Relaxed surfaces of TlCoFe2Te3 (P21/m)

Miller indices refer to the conventional cell with roughly a = 9.3 Å, b = 4.2 Å, c = 9.3 Å, beta = 120.0°. A slab's termination, or an adsorbate's site, needn't be the most stable one. Unless it was free, the lattice is the bulk crystal's, which may come from another functional.

A (10-2) slab (6 Co, 12 Fe, 18 Te and 6 Tl atoms, net moment 42.9 μB), relaxed in r2SCAN:
42
Lattice="4.2408 0 0 0 16.4822 0 0 0 30.0641" pbc="T T F"
Te 3.181 7.88 7.352
Te 1.06 10.611 8.451
Te 1.06 5.383 8.949
Fe 1.06 8.031 8.98
Fe 3.181 9.374 9.517
Co 3.181 6.842 9.777
Tl 3.181 2.858 10.531
Tl 1.06 13.774 10.542
Co 1.06 9.604 10.927
Fe 1.06 7.046 11.181
Te 3.181 11.206 11.466
Fe 3.181 8.41 11.732
Te 3.181 16.136 11.854
Te 3.181 5.654 12.198
Te 1.06 2.565 13.171
Te 1.06 8.658 13.418
Fe 1.06 16.309 13.615
Te 1.06 13.537 13.749
Fe 3.181 1.137 14.214
Co 3.181 15.139 14.427
Tl 1.06 5.489 15.048
Tl 3.181 11.011 15.016
Co 1.06 1.361 15.637
Fe 1.06 15.363 15.85
Te 3.181 2.963 16.315
Fe 3.181 0.191 16.449
Te 3.181 7.842 16.646
Te 3.181 13.935 16.893
Te 1.06 10.845 17.866
Te 1.06 0.364 18.21
Fe 1.06 8.09 18.332
Te 1.06 5.294 18.598
Fe 3.181 9.453 18.883
Co 3.181 6.896 19.137
Tl 3.181 2.726 19.522
Tl 1.06 13.641 19.533
Co 1.06 9.657 20.287
Fe 1.06 7.126 20.547
Fe 3.181 8.469 21.084
Te 3.181 11.116 21.115
Te 3.181 5.889 21.613
Te 1.06 8.619 22.712

A (100) slab (4 Co, 8 Fe, 12 Te and 4 Tl atoms, net moment 28.5 μB), relaxed in r2SCAN:
28
Lattice="4.2408 0 0 0 9.461 0 0 0 28.4861" pbc="T T F"
Te 3.181 1.351 7.303
Te 1.06 7.781 7.495
Tl 3.181 4.999 7.565
Co 1.06 0.643 8.769
Fe 3.181 8.674 8.984
Te 1.06 3.147 9.652
Fe 3.181 1.443 9.944
Fe 1.06 8.059 10.271
Te 3.181 6.311 10.488
Fe 1.06 0.828 11.265
Co 3.181 8.885 11.465
Te 3.181 1.907 12.595
Tl 1.06 4.756 12.908
Te 1.06 8.207 13.028
Te 3.181 5.977 15.458
Tl 3.181 9.428 15.578
Te 1.06 2.816 15.891
Co 1.06 5.299 17.021
Fe 3.181 3.895 17.221
Te 1.06 7.873 17.998
Fe 3.181 6.125 18.215
Fe 1.06 3.28 18.542
Te 3.181 1.576 18.834
Fe 1.06 5.51 19.502
Co 3.181 4.08 19.717
Tl 1.06 9.185 20.921
Te 3.181 6.403 20.991
Te 1.06 3.372 21.183

A (20-1) slab (6 Co, 12 Fe, 18 Te and 6 Tl atoms, net moment 43 μB), relaxed in r2SCAN:
42
Lattice="4.2408 0 0 0 16.4173 0 0 0 30.1079" pbc="T T F"
Te 1.06 7.989 7.334
Te 3.181 10.587 8.381
Te 3.181 5.384 8.996
Fe 3.181 8.027 8.963
Co 1.06 9.406 9.477
Fe 1.06 6.874 9.802
Tl 1.06 2.806 10.515
Tl 3.181 13.683 10.598
Fe 3.181 9.49 10.886
Co 3.181 6.97 11.226
Te 1.06 11.127 11.458
Fe 1.06 8.318 11.752
Te 1.06 16.054 11.881
Te 1.06 5.593 12.233
Te 3.181 2.535 13.136
Te 3.181 8.534 13.429
Fe 3.181 16.23 13.636
Te 3.181 13.441 13.812
Co 1.06 1.131 14.175
Fe 1.06 15.073 14.501
Tl 1.06 10.902 15.044
Tl 3.181 5.412 15.064
Fe 3.181 1.24 15.607
Co 3.181 15.182 15.933
Te 1.06 2.872 16.296
Fe 1.06 0.083 16.472
Te 1.06 7.779 16.679
Te 1.06 13.778 16.971
Te 3.181 10.72 17.875
Te 3.181 0.259 18.227
Fe 3.181 7.995 18.356
Te 3.181 5.186 18.65
Co 1.06 9.343 18.882
Fe 1.06 6.823 19.221
Tl 1.06 2.63 19.51
Tl 3.181 13.507 19.593
Fe 3.181 9.439 20.306
Co 3.181 6.907 20.631
Fe 1.06 8.286 21.145
Te 1.06 10.929 21.111
Te 1.06 5.726 21.727
Te 3.181 8.325 22.774

A (101) slab (6 Co, 12 Fe, 18 Te and 6 Tl atoms, net moment 43 μB), relaxed in r2SCAN:
42
Lattice="4.2408 0 0 0 16.4042 0 0 0 30.2187" pbc="T T F"
Te 3.181 16.15 7.315
Te 1.06 2.328 8.41
Co 1.06 16.214 8.908
Te 1.06 13.626 9.003
Fe 3.181 1.134 9.535
Fe 3.181 15.12 9.825
Tl 1.06 5.521 10.64
Tl 3.181 11.086 10.582
Fe 1.06 1.297 10.949
Fe 1.06 15.268 11.26
Te 3.181 2.925 11.51
Co 3.181 0.182 11.849
Te 3.181 7.886 11.888
Te 3.181 13.889 12.298
Te 1.06 10.767 13.201
Te 1.06 0.422 13.514
Co 1.06 8.059 13.632
Te 1.06 5.314 13.834
Fe 3.181 9.334 14.253
Fe 3.181 6.934 14.514
Tl 3.181 2.778 15.09
Tl 1.06 13.67 15.129
Fe 1.06 9.514 15.705
Fe 1.06 7.114 15.966
Te 3.181 11.134 16.385
Co 3.181 8.389 16.587
Te 3.181 16.026 16.705
Te 3.181 5.681 17.018
Te 1.06 2.559 17.92
Te 1.06 8.562 18.331
Co 1.06 16.266 18.37
Te 1.06 13.523 18.708
Fe 3.181 1.179 18.959
Fe 3.181 15.15 19.27
Tl 1.06 5.362 19.636
Tl 3.181 10.926 19.579
Fe 1.06 1.327 20.394
Fe 1.06 15.314 20.684
Te 3.181 2.822 21.215
Co 3.181 0.234 21.31
Te 3.181 14.12 21.808
Te 1.06 0.298 22.904

A (001) slab (4 Co, 8 Fe, 12 Te and 4 Tl atoms, net moment 28.6 μB), relaxed in r2SCAN:
28
Lattice="4.2408 0 0 0 9.4985 0 0 0 28.3723" pbc="T T F"
Te 1.06 1.224 7.294
Te 3.181 7.718 7.411
Tl 1.06 4.982 7.526
Fe 3.181 0.53 8.796
Co 1.06 8.583 8.895
Te 3.181 3.094 9.64
Fe 1.06 1.406 9.931
Fe 3.181 8.055 10.193
Te 1.06 6.309 10.414
Co 3.181 0.865 11.265
Fe 1.06 8.952 11.371
Te 1.06 1.954 12.557
Tl 3.181 4.8 12.854
Te 3.181 8.276 12.969
Te 1.06 6.017 15.403
Tl 1.06 9.493 15.518
Te 3.181 2.84 15.815
Fe 3.181 5.341 17.001
Co 1.06 3.93 17.108
Te 3.181 7.984 17.958
Fe 1.06 6.238 18.179
Fe 3.181 3.388 18.442
Te 1.06 1.701 18.733
Co 3.181 5.709 19.478
Fe 1.06 4.265 19.576
Tl 3.181 9.311 20.846
Te 1.06 6.575 20.961
Te 3.181 3.571 21.079

A (10-1) slab (4 Co, 8 Fe, 12 Te and 4 Tl atoms, net moment 28.6 μB), relaxed in r2SCAN:
28
Lattice="4.2408 0 0 0 9.506 0 0 0 28.302" pbc="T T F"
Te 1.06 6.033 7.297
Te 3.181 2.948 7.441
Tl 1.06 0.194 7.473
Fe 3.181 5.296 8.772
Fe 1.06 3.854 8.928
Te 3.181 7.871 9.601
Co 1.06 6.215 9.886
Co 3.181 3.226 10.184
Te 1.06 1.497 10.399
Fe 3.181 5.55 11.173
Fe 1.06 4.121 11.332
Te 1.06 6.641 12.494
Tl 3.181 9.49 12.815
Te 3.181 3.436 12.908
Te 1.06 1.204 15.394
Tl 1.06 4.657 15.487
Te 3.181 7.506 15.808
Fe 3.181 0.52 16.97
Fe 1.06 8.596 17.129
Te 3.181 3.143 17.903
Co 1.06 1.414 18.118
Co 3.181 7.932 18.416
Te 1.06 6.275 18.701
Fe 3.181 0.787 19.374
Fe 1.06 8.851 19.53
Tl 3.181 4.446 20.829
Te 1.06 1.692 20.861
Te 3.181 8.114 21.005

A (20-3) slab (8 Co, 16 Fe, 24 Te and 8 Tl atoms, net moment 57.3 μB), relaxed in r2SCAN:
56
Lattice="4.2408 0 0 0 25.1761 0 0 0 29.6383" pbc="T T F"
Te 3.181 8.179 7.316
Te 1.06 11.065 7.929
Fe 1.06 8.61 8.893
Fe 3.181 10.027 9.185
Te 1.06 5.994 9.337
Tl 1.06 14.565 9.431
Co 3.181 7.581 9.887
Te 3.181 17.15 10.314
Co 1.06 10.502 10.534
Te 3.181 12.176 10.774
Te 1.06 20.066 11.122
Fe 1.06 8.026 11.234
Tl 3.181 3.777 11.355
Fe 3.181 9.466 11.533
Fe 1.06 17.531 12.015
Fe 3.181 18.945 12.36
Tl 1.06 23.313 12.393
Te 3.181 6.834 12.48
Te 1.06 14.851 12.622
Co 3.181 16.542 13.012
Te 1.06 10.012 13.149
Te 3.181 0.792 13.271
Co 1.06 19.447 13.706
Te 1.06 3.956 13.983
Te 3.181 21.154 14.031
Tl 3.181 12.591 14.322
Fe 1.06 17.023 14.38
Fe 3.181 18.414 14.718
Fe 1.06 1.347 14.92
Fe 3.181 2.738 15.259
Tl 1.06 7.17 15.316
Te 1.06 23.783 15.607
Te 3.181 15.805 15.655
Co 3.181 0.314 15.932
Te 1.06 18.969 16.367
Te 3.181 9.749 16.489
Co 1.06 3.219 16.627
Te 3.181 4.91 17.016
Te 1.06 12.927 17.158
Tl 3.181 21.624 17.246
Fe 1.06 0.816 17.278
Fe 3.181 2.23 17.623
Fe 1.06 10.295 18.105
Tl 1.06 15.984 18.283
Fe 3.181 11.735 18.405
Te 3.181 24.872 18.517
Te 1.06 7.585 18.864
Co 3.181 9.259 19.104
Te 1.06 2.612 19.325
Co 1.06 12.18 19.751
Tl 3.181 5.196 20.207
Te 3.181 13.767 20.301
Fe 1.06 9.734 20.453
Fe 3.181 11.151 20.745
Te 3.181 8.696 21.709
Te 1.06 11.582 22.322

A (30-2) slab (8 Co, 16 Fe, 24 Te and 8 Tl atoms, net moment 57.1 μB), relaxed in r2SCAN:
56
Lattice="4.2408 0 0 0 25.1053 0 0 0 29.9359" pbc="T T F"
Te 1.06 7.39 7.317
Te 3.181 4.506 8.427
Te 3.181 9.733 8.789
Fe 3.181 7.113 8.929
Tl 1.06 1.92 9.45
Fe 1.06 5.832 9.55
Co 1.06 8.387 9.676
Te 1.06 23.553 10.551
Co 3.181 5.689 10.962
Fe 3.181 8.225 11.077
Tl 3.181 12.435 11.541
Te 1.06 4.142 11.735
Fe 1.06 6.918 11.723
Te 3.181 20.792 11.703
Te 1.06 9.749 11.909
Te 3.181 0.981 12.07
Fe 3.181 23.414 12.192
Tl 1.06 18.011 12.537
Fe 1.06 22.111 12.814
Co 1.06 24.628 12.948
Te 1.06 14.573 13.177
Te 3.181 6.86 13.43
Co 3.181 21.931 14.215
Fe 3.181 24.435 14.389
Tl 3.181 3.569 14.521
Te 3.181 11.583 14.662
Fe 3.181 14.395 14.926
Te 1.06 20.331 14.892
Te 3.181 17.199 15.044
Fe 1.06 23.135 15.009
Te 1.06 0.842 15.274
Tl 1.06 8.856 15.415
Fe 1.06 13.096 15.547
Co 1.06 15.599 15.721
Te 1.06 5.565 16.506
Te 3.181 22.958 16.759
Co 3.181 12.902 16.988
Fe 3.181 15.419 17.122
Tl 3.181 19.519 17.399
Fe 1.06 14.116 17.743
Te 1.06 11.444 17.866
Te 3.181 2.676 18.026
Fe 3.181 5.507 18.213
Te 3.181 8.283 18.201
Te 1.06 16.738 18.233
Tl 1.06 25.095 18.395
Fe 1.06 4.2 18.859
Co 1.06 6.736 18.974
Te 3.181 13.978 19.385
Co 3.181 4.038 20.26
Fe 3.181 6.593 20.386
Tl 3.181 10.505 20.486
Fe 1.06 5.311 21.007
Te 1.06 2.692 21.147
Te 1.06 7.919 21.508
Te 3.181 5.035 22.619

A (30-1) slab (8 Co, 16 Fe, 24 Te and 8 Tl atoms, net moment 57.4 μB), relaxed in r2SCAN:
56
Lattice="4.2408 0 0 0 25.0541 0 0 0 29.7112" pbc="T T F"
Te 1.06 8.299 7.281
Te 3.181 11.04 7.856
Fe 3.181 8.62 8.879
Co 1.06 10.07 9.14
Te 3.181 6.019 9.367
Tl 3.181 14.512 9.507
Fe 1.06 7.629 9.904
Te 1.06 17.116 10.361
Fe 3.181 10.404 10.511
Te 1.06 12.118 10.772
Te 3.181 19.984 11.103
Tl 1.06 3.74 11.339
Co 3.181 7.982 11.289
Fe 1.06 9.397 11.568
Fe 3.181 17.486 12.064
Co 1.06 18.903 12.355
Tl 3.181 23.196 12.444
Te 1.06 6.796 12.519
Te 3.181 14.795 12.701
Fe 1.06 16.507 13.091
Te 3.181 9.919 13.181
Te 1.06 0.798 13.284
Fe 3.181 19.273 13.713
Te 3.181 3.934 13.955
Te 1.06 21.024 14.046
Tl 1.06 12.5 14.373
Co 3.181 16.883 14.497
Fe 1.06 18.266 14.779
Fe 3.181 1.353 14.932
Co 1.06 2.735 15.214
Tl 3.181 7.118 15.338
Te 3.181 23.648 15.665
Te 1.06 15.684 15.756
Fe 1.06 0.345 15.999
Te 3.181 18.821 16.427
Te 1.06 9.699 16.53
Fe 3.181 3.112 16.62
Te 1.06 4.824 17.01
Te 3.181 12.823 17.192
Tl 1.06 21.476 17.267
Co 3.181 0.715 17.356
Fe 1.06 2.132 17.647
Fe 3.181 10.221 18.143
Co 1.06 11.636 18.423
Tl 3.181 15.878 18.372
Te 1.06 24.689 18.608
Te 3.181 7.501 18.939
Fe 1.06 9.214 19.2
Te 3.181 2.503 19.35
Fe 3.181 11.99 19.807
Tl 1.06 5.106 20.204
Te 1.06 13.6 20.344
Co 3.181 9.548 20.571
Fe 1.06 10.999 20.832
Te 1.06 8.579 21.855
Te 3.181 11.32 22.43

A (10-3) slab (8 Co, 16 Fe, 24 Te and 8 Tl atoms, net moment 57 μB), relaxed in r2SCAN:
56
Lattice="4.2408 0 0 0 25.1676 0 0 0 29.9317" pbc="T T F"
Te 3.181 7.315 7.305
Te 1.06 4.521 8.403
Fe 1.06 7.128 8.936
Te 1.06 9.761 8.863
Tl 3.181 1.976 9.494
Co 3.181 5.825 9.517
Fe 3.181 8.359 9.704
Te 3.181 23.614 10.551
Fe 1.06 5.782 10.932
Co 1.06 8.342 11.129
Tl 1.06 12.554 11.495
Te 3.181 4.232 11.726
Fe 3.181 7.03 11.716
Te 1.06 20.914 11.652
Te 3.181 9.84 11.922
Te 1.06 1.029 12.127
Fe 1.06 23.522 12.201
Tl 3.181 18.144 12.561
Co 3.181 22.188 12.769
Fe 3.181 24.699 13
Te 3.181 14.674 13.161
Te 1.06 6.993 13.434
Fe 1.06 22.126 14.176
Co 1.06 24.624 14.447
Tl 1.06 3.664 14.536
Te 1.06 11.705 14.606
Fe 1.06 14.486 14.919
Te 3.181 20.495 14.862
Fe 3.181 23.331 15.012
Te 1.06 17.321 15.069
Te 3.181 0.944 15.325
Tl 3.181 8.985 15.396
Co 3.181 13.193 15.484
Fe 3.181 15.69 15.756
Te 3.181 5.655 16.498
Te 1.06 23.143 16.77
Fe 1.06 13.118 16.932
Co 1.06 15.629 17.163
Tl 1.06 19.673 17.37
Fe 3.181 14.294 17.731
Te 3.181 11.62 17.804
Te 1.06 2.809 18.01
Fe 1.06 5.619 18.215
Te 1.06 8.417 18.206
Te 3.181 16.902 18.28
Tl 3.181 0.095 18.436
Co 3.181 4.307 18.803
Fe 3.181 6.867 19
Te 1.06 14.202 19.381
Fe 1.06 4.289 20.228
Co 1.06 6.824 20.415
Tl 1.06 10.673 20.437
Fe 3.181 5.52 20.996
Te 3.181 2.888 21.069
Te 3.181 8.128 21.529
Te 1.06 5.334 22.627

A (210) slab (8 Co, 16 Fe, 24 Te and 8 Tl atoms, net moment 61.4 μB), relaxed in r2SCAN:
56
Lattice="9.461 0 0 4.7229 11.826 0 0 0 28.3639" pbc="T T F"
Te 6.515 9.643 6.872
Tl 8.816 11.713 7.908
Co 4.462 10.378 8.132
Te 11.463 9.534 8.403
Te 8.236 0.965 8.451
Fe 6.304 9.284 9.393
Fe 3.96 8.846 9.987
Fe 5.439 11.642 9.955
Te 1.7 2.348 10.102
Fe 12.555 11.101 10.35
Te 5.763 7.207 10.868
Te 7.892 10.739 10.877
Co 8.838 1.656 10.979
Tl 9.451 7.529 10.952
Te 8.243 4.214 11.293
Tl 4.624 4.013 11.49
Te 6.383 1.069 11.636
Co 5.275 9.981 11.654
Fe 1.433 0.611 12.238
Te 12.135 9.343 12.276
Fe 10.323 3.036 12.583
Fe 13.354 11.75 12.771
Te 11.331 5.533 13.083
Fe 8.107 2.414 13.327
Te 3.151 1.998 13.8
Co 8.885 4.74 13.9
Tl 4.82 7.219 14.169
Te 8.232 7.4 14.171
Te 5.952 10.509 14.193
Tl 9.364 10.69 14.195
Co 0.576 1.343 14.464
Te 6.31 4.085 14.564
Fe 10.815 3.669 15.037
Te 7.591 0.55 15.281
Fe 10.29 6.159 15.593
Fe 8.599 3.047 15.781
Fe 8.028 5.472 16.126
Te 11.51 8.566 16.088
Te 3.078 5.014 16.728
Co 8.909 7.928 16.709
Tl 4.837 2.07 16.874
Te 1.218 1.869 17.07
Co 10.084 4.427 17.385
Tl 4.733 10.381 17.411
Te 6.292 7.17 17.487
Te 8.421 10.702 17.496
Fe 11.09 6.808 18.014
Te 7.761 3.735 18.262
Fe 8.745 6.267 18.409
Fe 10.224 9.063 18.377
Fe 7.88 8.626 18.971
Te 10.686 5.118 19.913
Te 12.182 8.375 19.961
Co 9.722 7.531 20.232
Tl 5.368 6.196 20.456
Te 7.669 8.266 21.491

A (011) slab (6 Co, 12 Fe, 18 Te and 6 Tl atoms, net moment 47.7 μB), relaxed in r2SCAN with the first 18 atoms held:
42
Lattice="9.4985 0 0 -4.7043 9.2393 0 0 0 26.1512" pbc="T T F"
Fe 8.96 0.668 10.846
Te 2.882 5.523 10.968
Te 1.913 1.77 11.416
Fe 5.332 6.625 11.537
Te -1.601 7.479 11.978
Fe 3.389 7.907 12.2
Te 6.004 4.246 12.695
Co -3.815 8.841 12.682
Tl 0.023 4.38 12.764
Tl 4.771 0.966 13.387
Te 8.289 1.1 13.456
Co 3.905 5.744 13.469
Fe -3.299 6.678 13.951
Te 1.691 7.107 14.173
Fe 4.256 7.961 14.614
Te 2.882 3.576 14.735
Te -2.792 9.063 15.183
Fe 5.332 4.678 15.305
Te 3.013 7.986 6.9
Te 2.854 0.41 7.844
Fe -4.191 8.52 7.89
Fe 7.972 0.654 8.585
Tl 0.037 6.84 8.639
Te 5.997 6.23 8.914
Co 0.85 1.483 9.025
Te -1.088 3.118 9.244
Tl 4.802 2.95 9.665
Co 3.88 7.717 9.704
Fe -3.228 8.629 10.167
Te 1.608 9.085 10.447
Te -1.518 5.501 15.704
Fe 3.318 5.957 15.984
Co 5.709 6.869 16.447
Tl -0.007 2.397 16.486
Te 5.882 2.228 16.907
Co 3.945 3.863 17.126
Te 3.592 8.356 17.237
Tl 0.053 7.745 17.512
Fe 6.321 4.692 17.566
Te 1.941 4.937 18.307
Fe 4.281 6.066 18.261
Te -2.923 6.599 19.251

A (11-1) slab (6 Co, 12 Fe, 18 Te and 6 Tl atoms, net moment 47.1 μB), relaxed in r2SCAN with the first 18 atoms held:
42
Lattice="9.506 0 0 4.7156 9.2335 0 0 0 26.1123" pbc="T T F"
Fe 5.3 8.578 10.822
Te 1.878 3.68 10.967
Te 12.343 7.501 11.378
Fe 8.922 2.603 11.524
Te 6.348 1.79 11.944
Co 1.481 1.314 12.19
Fe 8.655 0.466 12.629
Tl 4.741 4.871 12.738
Te 8.233 4.966 12.689
Te 5.988 8.163 13.423
Tl 9.48 8.258 13.374
Fe 10.357 3.43 13.483
Co 8.025 2.581 13.922
Te 3.158 2.106 14.168
Fe 10.09 1.292 14.589
Te 11.384 5.628 14.734
Te 7.628 0.216 15.145
Fe 8.922 4.551 15.291
Te 1.813 1.325 7
Te 11.379 8.818 7.737
Fe 8.978 0.728 7.858
Co 6.19 8.579 8.556
Tl 4.819 2.439 8.656
Te 8.292 3.009 8.892
Fe 13.348 7.748 9.009
Te 5.837 6.128 9.212
Fe 0.926 1.498 9.683
Tl 9.4 6.302 9.665
Co 8.02 0.646 10.136
Te 3.197 0.144 10.404
Te 6.309 3.751 15.708
Co 10.992 3.249 15.977
Fe 8.58 2.398 16.429
Tl 4.822 6.827 16.447
Te 8.385 7.001 16.901
Fe 10.379 5.381 17.103
Te 1.214 0.886 17.22
Tl 4.687 1.456 17.456
Co 8.032 4.55 17.557
Fe 10.034 3.167 18.255
Te 2.843 4.311 18.376
Te 7.693 2.57 19.112

A (102) slab (8 Co, 16 Fe, 24 Te and 8 Tl atoms, net moment 57.4 μB), relaxed in r2SCAN:
56
Lattice="4.2408 0 0 0 25.0825 0 0 0 29.778" pbc="T T F"
Te 3.181 24.36 7.255
Te 1.06 2.01 7.884
Co 1.06 24.699 8.815
Fe 3.181 1.03 9.199
Te 1.06 22.167 9.363
Tl 1.06 5.583 9.537
Fe 3.181 23.782 9.906
Te 3.181 8.174 10.348
Fe 1.06 1.445 10.559
Te 3.181 3.153 10.813
Te 1.06 11.021 11.163
Fe 1.06 24.185 11.292
Tl 3.181 19.917 11.398
Co 3.181 0.501 11.639
Co 1.06 8.525 12.033
Fe 3.181 9.924 12.424
Tl 1.06 14.298 12.474
Te 3.181 23.002 12.557
Te 1.06 5.897 12.703
Fe 3.181 7.604 13.089
Te 1.06 1.039 13.235
Te 3.181 16.952 13.275
Fe 1.06 10.38 13.789
Te 1.06 20.09 13.999
Te 3.181 12.115 14.111
Tl 3.181 3.611 14.393
Fe 1.06 8.065 14.496
Co 3.181 9.419 14.867
Co 1.06 17.507 14.911
Fe 3.181 18.861 15.282
Tl 1.06 23.315 15.385
Te 1.06 14.811 15.667
Te 3.181 6.837 15.779
Fe 3.181 16.546 15.989
Te 3.181 0.805 16.543
Te 1.06 9.974 16.503
Fe 1.06 19.322 16.689
Te 3.181 21.029 17.075
Te 1.06 3.925 17.221
Tl 3.181 12.629 17.304
Fe 1.06 17.003 17.354
Co 3.181 18.401 17.745
Co 1.06 1.343 18.139
Tl 1.06 7.009 18.38
Fe 3.181 2.742 18.486
Te 3.181 15.906 18.615
Te 1.06 23.773 18.965
Fe 3.181 0.399 19.219
Te 1.06 18.753 19.43
Fe 1.06 3.145 19.872
Tl 3.181 21.344 20.241
Te 3.181 4.76 20.415
Fe 1.06 0.814 20.579
Co 3.181 2.227 20.963
Te 3.181 24.916 21.894
Te 1.06 2.566 22.523

A (103) slab (10 Co, 20 Fe, 30 Te and 10 Tl atoms, net moment 71.7 μB), relaxed in r2SCAN:
70
Lattice="4.2408 0 0 0 34.1996 0 0 0 29.3693" pbc="T T F"
Te 3.181 33.273 7.217
Te 1.06 1.844 7.621
Co 1.06 33.736 8.746
Fe 3.181 0.976 9.013
Tl 1.06 5.564 8.977
Te 1.06 31.256 9.5
Te 3.181 8.207 9.567
Fe 3.181 32.911 9.907
Te 1.06 11.131 10.15
Fe 1.06 1.503 10.333
Te 3.181 3.227 10.443
Co 1.06 8.703 11.217
Tl 1.06 14.479 11.179
Fe 1.06 33.428 11.255
Co 3.181 0.65 11.487
Fe 3.181 10.128 11.489
Tl 3.181 29.185 11.705
Te 3.181 17.223 11.762
Te 1.06 6.133 12.106
Te 1.06 20.242 12.209
Fe 3.181 7.868 12.342
Te 3.181 32.351 12.614
Fe 1.06 10.694 12.813
Te 1.06 1.322 13.032
Te 3.181 12.452 12.998
Tl 1.06 23.635 13.227
Co 1.06 17.838 13.337
Fe 3.181 19.257 13.558
Fe 1.06 8.444 13.706
Te 3.181 26.369 13.824
Tl 3.181 3.986 13.967
Co 3.181 9.824 13.965
Te 1.06 15.262 14.313
Te 1.06 29.556 14.283
Fe 3.181 17.016 14.489
Fe 1.06 19.868 14.881
Te 3.181 7.327 15.087
Te 3.181 21.621 15.056
Co 1.06 27.06 15.404
Tl 1.06 32.897 15.402
Te 1.06 10.514 15.545
Fe 3.181 28.44 15.664
Fe 1.06 17.627 15.811
Co 3.181 19.045 16.032
Tl 3.181 13.248 16.142
Te 3.181 1.362 16.338
Te 1.06 24.431 16.372
Fe 3.181 26.19 16.557
Te 1.06 4.533 16.756
Fe 1.06 29.015 17.028
Te 3.181 16.642 17.16
Te 3.181 30.751 17.264
Te 1.06 19.661 17.607
Tl 1.06 7.699 17.665
Co 1.06 2.034 17.883
Fe 1.06 26.756 17.88
Fe 3.181 3.455 18.114
Tl 3.181 22.405 18.191
Co 3.181 28.181 18.153
Te 1.06 33.657 18.927
Fe 3.181 1.181 19.037
Te 3.181 25.752 19.22
Fe 1.06 3.972 19.462
Te 1.06 28.676 19.802
Te 3.181 5.627 19.869
Fe 1.06 1.707 20.357
Tl 3.181 31.32 20.392
Co 3.181 3.148 20.623
Te 3.181 0.84 21.748
Te 1.06 3.61 22.152

A (310) slab (10 Co, 20 Fe, 30 Te and 10 Tl atoms, net moment 75.6 μB), relaxed in r2SCAN:
70
Lattice="9.461 0 0 4.7229 15.1584 0 0 0 29.0119" pbc="T T F"
Te 6.49 12.196 7.18
Tl 8.777 14.444 7.796
Te 8.244 0.451 8.121
Co 4.445 13.172 8.279
Te 11.44 12.407 8.707
Te 1.703 2.112 9.506
Fe 6.284 12.335 9.722
Fe 5.429 14.767 9.832
Fe 12.541 14.315 10.306
Te 8.142 4.156 10.399
Fe 3.935 12.032 10.394
Co 8.815 1.613 10.468
Tl 4.545 4.072 10.665
Te 7.887 14.034 10.898
Te 6.347 1.192 11.164
Te 5.743 10.6 11.587
Te 11.163 5.819 11.742
Tl 9.433 10.877 11.66
Fe 10.258 3.232 11.832
Co 5.27 13.449 11.814
Fe 1.454 0.802 11.904
Fe 8.637 0.26 12.543
Te 12.131 12.971 12.548
Te 8.185 7.755 12.62
Fe 8.024 2.766 12.656
Co 8.838 5.161 12.804
Tl 4.672 7.588 12.809
Te 3.194 2.482 13.137
Te 6.316 4.665 13.616
Co 10.032 1.946 13.949
Fe 1.396 4.349 14.072
Fe 10.29 6.847 14.093
Te 11.371 9.365 14.134
Te 5.967 14.461 14.195
Tl 9.353 14.598 14.177
Tl 4.831 11.239 14.835
Te 8.217 11.375 14.817
Te 7.551 1.313 14.878
Fe 8.632 3.831 14.919
Fe 8.065 6.329 14.94
Co 8.89 8.732 15.063
Te 3.145 6.013 15.396
Te 6.267 8.196 15.875
Tl 4.789 3.09 16.203
Co 10.084 5.517 16.208
Te 1.275 2.923 16.392
Fe 10.898 7.912 16.356
Fe 10.285 10.418 16.469
Te 11.514 12.865 16.464
Fe 8.007 9.876 17.108
Fe 8.664 7.446 17.18
Co 8.914 12.387 17.198
Te 7.759 4.859 17.27
Te 3.718 0.078 17.425
Tl 4.75 14.959 17.352
Te 3.114 9.486 17.848
Te 6.297 11.802 18.114
Tl 4.916 6.606 18.347
Co 10.107 9.065 18.543
Te 10.78 6.522 18.612
Fe 10.249 13.805 18.618
Fe 11.104 11.521 18.706
Fe 8.755 11.07 19.18
Fe 7.9 13.502 19.29
Te 7.757 8.566 19.505
Te 12.205 13.429 20.305
Co 9.739 12.664 20.733
Te 10.678 10.227 20.891
Tl 5.407 11.392 21.216
Te 7.694 13.641 21.832

A (21-2) slab (8 Co, 16 Fe, 24 Te and 8 Tl atoms, net moment 63.5 μB), relaxed in r2SCAN with the first 22 atoms held:
56
Lattice="9.506 0 0 4.7156 11.7988 0 0 0 28.3097" pbc="T T F"
Te 6.348 2.544 11.678
Co 1.481 2.172 12.063
Te 12.343 10.824 12.266
Fe 10.357 4.589 12.613
Fe 8.655 1.508 12.749
Te 11.384 7.072 13.096
Co 8.025 3.925 13.299
Te 3.158 3.553 13.684
Tl 4.765 0.38 13.915
Te 1.273 0.305 13.993
Fe 8.922 6.229 13.967
Fe 10.09 2.917 14.342
Te 8.233 8.84 14.317
Tl 4.741 8.766 14.394
Te 6.348 5.592 14.626
Co 10.987 5.22 15.011
Te 7.628 2.074 15.214
Fe 10.357 7.638 15.561
Fe 8.655 4.556 15.697
Te 11.384 10.12 16.044
Co 8.025 6.974 16.247
Te 3.158 6.602 16.632
Te 1.655 0.527 7.062
Tl 4.945 1.088 7.981
Te 11.636 10.217 8.018
Fe 8.85 0.157 8.127
Te 8.032 2.595 8.466
Co 6.128 10.991 9.224
Fe 0.883 1.551 9.619
Fe 13.355 10.243 9.943
Te 1.769 4.029 10.103
Co 8.079 0.859 10.417
Te 3.235 0.492 10.724
Te 5.938 8.886 10.71
Tl 9.479 9.18 10.89
Fe 8.918 3.171 11.027
Te 8.255 5.765 11.373
Fe 5.356 11.637 11.44
Tl 4.72 5.648 11.498
Tl 4.786 3.497 16.811
Te 10.757 3.38 16.936
Fe 8.865 9.307 16.87
Fe 10.094 5.974 17.283
Tl 4.743 11.764 17.42
Te 3.568 0.26 17.6
Te 6.271 8.654 17.586
Co 10.933 8.286 17.893
Te 7.737 5.117 18.207
Fe 10.373 10.702 18.367
Fe 8.623 7.595 18.69
Co 8.093 9.953 19.085
Te 10.98 6.551 19.844
Fe 10.162 8.988 20.183
Tl 4.561 8.057 20.329
Te 12.091 10.727 20.291
Te 7.851 8.618 21.248
